Relaxed structures: amorphous Si55Al28Ca17 oxide

A learned potential made each cell by melting and quenching, and DFT then relaxed it at 0 K.

A cell of the glass, with its volume free (Al10Ca6O61Si20), relaxed in r2SCAN+rVV10:
97
Lattice="10.7801 0 0 0 10.7801 0 0 0 10.7801" pbc="T T T"
O 3.785 0.036 0.054
O 0.622 3.682 0.166
O 5.606 5.94 0.247
Al 4.801 7.533 0.213
Si 10.776 2.078 0.283
O 3.388 3.628 0.409
O 1.507 9.469 0.474
Si 2.205 0.066 0.56
O 9.713 7.53 0.725
Ca 1.279 7.414 0.764
O 5.405 1.81 1.309
Al 1.963 4.043 1.347
O 7.637 2.78 1.551
Ca 5.4 4.08 1.705
O 3.926 7.886 1.68
O 2.245 5.681 1.828
O 10.531 1.995 1.866
O 2.371 0.73 2.05
O 6.918 10.697 2.052
Si 9.31 7.448 2.24
Si 6.9 1.534 2.349
O 8.301 6.2 2.64
O 8.651 8.805 2.82
O 10.727 7.143 3.022
O 6.1 8.344 3.004
O 1.985 3.547 3.061
Si 4.481 8.446 3.07
Si 7.226 9.497 3.097
Si 9.745 2.329 3.243
O 9.27 3.884 3.312
O 8.506 1.285 3.401
O 4.104 9.993 3.384
Si 2.699 0.026 3.458
Al 2.66 5.226 3.482
O 4.365 4.801 3.633
O 6.072 2.021 3.706
O 1.528 9.703 3.757
Si 8.515 5.168 3.883
O 3.959 7.564 4.352
O 10.748 2.108 4.464
Al 1.629 2.581 4.498
O 2.758 1.209 4.56
Si 0.193 6.672 4.571
O 7.223 10.105 4.609
O 7.11 4.959 4.67
O 1.531 5.806 4.684
Al 5.371 4.618 5.037
O 9.529 5.916 4.981
Al 8.574 0.429 5.14
Si 0.614 9.553 5.092
O 10.032 10.339 5.057
Si 6.182 1.857 5.356
O 0.322 7.992 5.47
O 7.716 1.82 5.818
O 5.263 3.09 5.898
Si 4.577 7.414 5.864
O 5.42 0.546 6.046
O 6 8.196 5.993
O 1.951 3.287 6.055
O 4.917 5.863 6.172
Al 6.407 9.876 6.346
O 1.569 10.101 6.27
Ca 7.587 6.484 6.587
Ca 3.5 1.578 6.767
O 8.103 10.191 6.882
O 3.539 7.927 6.994
Al 1.085 3.074 7.553
O 1.107 1.369 7.747
O 8.983 7.766 7.721
Si 1.191 10.555 7.783
Si 9.032 9.353 7.94
Ca 2.678 6.054 8.231
O 5.569 9.562 8.229
O 10.535 9.91 8.199
O 10.611 4.022 8.275
Al 3.829 8.929 8.438
O 2.588 10.152 8.508
O 2.405 3.59 8.622
O 6.829 6.028 8.614
O 4.507 4.731 9.02
O 8.146 9.531 9.333
O 4.449 2.064 9.43
Si 3.644 3.455 9.601
Si 5.982 5.149 9.62
O 3.692 7.65 9.636
Si 6.551 9.721 9.584
Si 10.679 4.724 9.731
O 0.869 5.998 9.711
Ca 8.36 7.135 9.883
O 6.325 0.44 10.102
O 6.645 3.765 10.118
O 9.407 2.103 10.255
O 9.163 4.827 10.349
O 1.267 1.219 10.588
O 6.189 8.544 10.612
Si 4.982 1.113 10.694
Al 8.214 3.316 10.729

A cell of the glass, with its volume free (Al10Ca7O62Si20), relaxed in r2SCAN+rVV10:
99
Lattice="10.9196 0 0 0 10.9196 0 0 0 10.9196" pbc="T T T"
O 8.255 4.761 0.11
O 3.676 7.184 0.123
Si 6.838 5.62 0.242
O 3.913 1.285 0.258
O 7.082 7.184 0.329
Si 4.649 10.822 0.308
O 10.282 0.014 0.395
O 7.864 1.202 0.497
Ca 4.623 3.289 0.492
O 1.379 2.279 0.579
O 0.144 6.518 0.797
Si 9.221 0.89 1.244
Al 8.315 7.842 1.4
O 6.01 5.034 1.492
O 9.818 2.385 1.607
O 5.159 10.278 1.716
Al 3.326 7.309 1.826
Si 0.526 2.563 1.88
Si 0.415 7.543 2.027
Ca 7.976 3.924 2.14
O 1.841 8.224 2.072
O 10.036 8.518 2.058
O 6.051 2.567 2.259
O 0.691 4.058 2.407
O 8.514 6.25 2.537
O 2.813 5.735 2.58
O 7.597 8.929 2.649
O 4.754 7.747 2.729
O 8.939 0.293 2.783
Al 5.812 9.146 2.815
O 0.877 1.406 2.922
Si 1.449 5.201 3.27
O 0.273 6.442 3.326
Al 9.349 9.409 3.485
Si 5.772 2.261 3.768
Ca 5.394 5.943 3.777
Al 9.382 6.47 4.028
O 4.401 1.424 4.084
O 0.009 10.146 4.237
Si 0.496 0.745 4.34
Si 8.574 0.85 4.358
O 7.25 1.731 4.396
O 5.744 9.695 4.528
O 9.441 8.079 4.604
O 5.608 3.664 4.65
O 1.565 4.689 4.751
O 9.979 1.525 4.89
O 8.394 10.313 5.035
O 6.77 7.294 5.145
O 1.821 1.052 5.212
Si 3.402 1.355 5.396
O 8.803 5.666 5.503
Al 7.291 8.985 5.587
O 4.065 5.31 5.788
Si 4.927 9.779 5.96
O 3.551 2.772 6.126
Si 4.753 3.867 6.078
Al 2.287 5.429 6.129
O 3.928 8.521 6.129
O 4.064 0.184 6.292
Si 7.757 6.632 6.306
O 1.761 7.094 6.377
Ca 10.466 8.919 6.445
O 8.316 8.085 6.929
O 1.564 9.652 6.937
O 6.237 9.672 6.89
Si 2.53 8.379 6.963
O 5.69 3.617 7.326
O 6.826 5.99 7.446
O 1.735 4.574 7.529
Ca 9.842 1.774 8.287
O 8.482 3.726 8.483
O 3.863 5.733 8.461
Al 5.479 6.28 8.505
O 2.886 8.325 8.574
Al 6.758 3.754 8.669
O 10.208 10.257 8.717
O 7.931 0.724 8.781
O 1.173 1.653 8.912
Si 2.443 5.121 8.851
Ca 7.267 9.225 8.89
Ca 1.818 10.473 9.03
O 5.369 7.918 9.121
O 9.878 6.344 9.359
Al 9.383 4.676 9.646
O 1.566 6.268 9.562
O 6.104 5.148 9.74
Si 3.925 8.202 9.836
O 6.26 2.552 9.873
O 10.764 3.63 9.879
O 2.573 3.854 9.904
Si 7.005 1.128 10.001
Si 1.261 2.838 9.973
Si 0.24 6.92 10.137
O 0.391 8.575 10.21
Si 10.053 9.675 10.213
O 5.975 10.8 10.202
O 3.699 9.718 10.424
O 8.725 8.942 10.734

A cell of the glass, with its volume free (Al10Ca6O61Si20), relaxed in r2SCAN+rVV10:
97
Lattice="10.8412 0 0 0 10.8412 0 0 0 10.8412" pbc="T T T"
Al 10.028 10.412 0.018
O 6.361 6.191 0.095
Si 7.123 0.771 0.2
Al 7.988 5.538 0.251
Ca 3.843 1.986 0.644
O 4.265 8.928 0.583
O 9.568 6.203 0.668
Si 2.694 9.359 0.77
O 5.837 0.077 0.9
O 1.495 2.238 0.913
O 9.878 3.158 0.858
O 4.652 4.274 0.889
Ca 0.67 4.999 1.2
O 7.525 1.89 1.287
O 2.647 0.032 1.377
O 10.791 0.22 1.469
Si 5.403 9.521 1.62
Si 8.556 3.011 1.707
O 7.73 4.425 1.679
O 1.994 8.307 1.755
Si 1.333 0.91 1.91
O 6.691 8.553 1.877
O 3.409 6.123 2.139
Si 4.178 4.734 2.43
O 3.188 3.548 2.888
Si 2.35 7.164 2.879
O 4.738 9.901 3.015
O 1.026 6.262 3.07
O 8.874 2.97 3.285
Al 7.252 4.953 3.31
O 7.931 6.544 3.271
Si 7.339 8.041 3.304
O 1.638 1.322 3.395
O 5.487 4.948 3.372
O 8.554 9.083 3.674
O 9.73 0.686 4.088
O 3.134 7.817 4.122
Al 2.17 2.84 4.228
Si 9.874 2.265 4.36
O 0.357 3.194 4.391
O 6.092 7.922 4.37
Al 4.523 8.84 4.36
Si 9.036 10.195 4.752
O 7.508 4.401 4.979
Ca 0.283 5.56 5.06
O 3.218 2.05 5.385
O 2.32 4.627 5.351
O 5.869 1.612 5.558
Ca 5.931 5.974 5.606
O 10.309 9.768 5.72
O 7.798 10.55 5.679
O 9.213 2.467 5.868
O 4.819 9.654 5.867
Si 4.584 2.383 6.093
Al 6.157 10.794 6.097
Si 8.333 3.797 6.243
O 0.608 7.286 6.311
O 4.613 4.017 6.412
Si 3.304 5.066 6.522
O 9.369 4.973 6.702
O 4.059 6.469 6.681
O 8.887 7.858 6.657
Si 10.415 8.411 6.67
Ca 10.716 0.747 7.409
O 7.315 3.37 7.446
O 1.525 2.37 7.627
Al 8.749 6.403 7.581
O 4.492 1.755 7.662
O 7.027 5.925 7.73
Ca 4.692 8.445 7.743
O 6.08 10.52 7.902
O 2.085 10.686 7.876
O 2.345 4.986 8.016
O 0.091 9.178 8.095
O 2.55 8.038 8.324
Al 2.877 1.314 8.442
Si 6.948 4.49 8.588
Si 1.635 9.336 8.643
Si 1.779 3.55 8.709
Si 5.38 0.822 8.77
O 9.444 6.826 9.06
O 5.469 4.349 9.234
Al 2.359 6.506 9.165
O 2.955 2.799 9.538
O 4.043 0.435 9.595
O 10.607 0.887 9.702
O 0.549 3.811 9.694
O 8.068 4.442 9.732
O 6.433 1.561 9.76
O 3.817 6.214 10.021
O 0.976 6.575 10.23
O 1.835 9.509 10.239
Si 10.267 7.182 10.372
Si 5.066 5.332 10.498
Al 0.134 2.333 10.614
O 8.308 10.655 10.692
O 10.213 8.706 10.785
